Relaxed structures: MgScAu2Si2

In MgScAu2Si2, every Sc atom was replaced by Ti, Zr or Hf. Each began in the structure of MgScAu2Si2, and the atoms and the lattice relaxed within its symmetry.

MgScAu2Si2 (P-6m2), relaxed in r2SCAN+D3(BJ)-ATM:
{"group": "P-6m2", "cell": {"a": 4.178, "c": 6.853}, "sites": [["Au", "2h", "1/3", "2/3", 0.2829], ["Mg", "1b", 0, 0, 0.5], ["Sc", "1a", 0, 0, 0], ["Si", "2i", "2/3", "1/3", 0.1985]]}

MgTiAu2Si2 (P-6m2), spin-polarized, relaxed in PBEsol:
{"group": "P-6m2", "cell": {"a": 4.103, "c": 6.77}, "sites": [["Au", "2h", "1/3", "2/3", 0.2821], ["Mg", "1b", 0, 0, 0.5], ["Si", "2i", "2/3", "1/3", 0.1863], ["Ti", "1a", 0, 0, 0]]}

MgTiAu2Si2 (P-6m2), spin-polarized, relaxed in r2SCAN+D3(BJ)-ATM:
{"group": "P-6m2", "cell": {"a": 4.1, "c": 6.817}, "sites": [["Au", "2h", "1/3", "2/3", 0.284], ["Mg", "1b", 0, 0, 0.5], ["Si", "2i", "2/3", "1/3", 0.1836], ["Ti", "1a", 0, 0, 0]]}

MgZrAu2Si2 (P-6m2), relaxed in PBEsol:
{"group": "P-6m2", "cell": {"a": 4.158, "c": 6.892}, "sites": [["Au", "2h", "1/3", "2/3", 0.2868], ["Mg", "1b", 0, 0, 0.5], ["Si", "2i", "2/3", "1/3", 0.2039], ["Zr", "1a", 0, 0, 0]]}

MgZrAu2Si2 (P-6m2), relaxed in r2SCAN+D3(BJ)-ATM:
{"group": "P-6m2", "cell": {"a": 4.156, "c": 6.953}, "sites": [["Au", "2h", "1/3", "2/3", 0.2887], ["Mg", "1b", 0, 0, 0.5], ["Si", "2i", "2/3", "1/3", 0.2019], ["Zr", "1a", 0, 0, 0]]}

MgHfAu2Si2 (P-6m2), relaxed in PBEsol:
{"group": "P-6m2", "cell": {"a": 4.155, "c": 6.842}, "sites": [["Au", "2h", "1/3", "2/3", 0.2849], ["Hf", "1a", 0, 0, 0], ["Mg", "1b", 0, 0, 0.5], ["Si", "2i", "2/3", "1/3", 0.2008]]}

MgHfAu2Si2 (P-6m2), relaxed in r2SCAN+D3(BJ)-ATM:
{"group": "P-6m2", "cell": {"a": 4.149, "c": 6.904}, "sites": [["Au", "2h", "1/3", "2/3", 0.2871], ["Hf", "1a", 0, 0, 0], ["Mg", "1b", 0, 0, 0.5], ["Si", "2i", "2/3", "1/3", 0.1978]]}

MgTiAu2Si2 (P-6m2), held on the lattice of MgScAu2Si2, spin-polarized, relaxed in r2SCAN:
{"group": "P-6m2", "cell": {"a": 4.19, "c": 6.895}, "sites": [["Au", "2h", "1/3", "2/3", 0.2827], ["Mg", "1b", 0, 0, 0.5], ["Si", "2i", "2/3", "1/3", 0.1814], ["Ti", "1a", 0, 0, 0]]}

MgTiAu2Si2 (P-6m2), held on the lattice of MgScAu2Si2, spin-polarized, relaxed in PBEsol:
{"group": "P-6m2", "cell": {"a": 4.179, "c": 6.807}, "sites": [["Au", "2h", "1/3", "2/3", 0.2803], ["Mg", "1b", 0, 0, 0.5], ["Si", "2i", "2/3", "1/3", 0.1854], ["Ti", "1a", 0, 0, 0]]}

MgTiAu2Si2 (P-6m2), held on the lattice of MgScAu2Si2, spin-polarized, relaxed in r2SCAN+D3(BJ)-ATM:
{"group": "P-6m2", "cell": {"a": 4.178, "c": 6.853}, "sites": [["Au", "2h", "1/3", "2/3", 0.2827], ["Mg", "1b", 0, 0, 0.5], ["Si", "2i", "2/3", "1/3", 0.1825], ["Ti", "1a", 0, 0, 0]]}
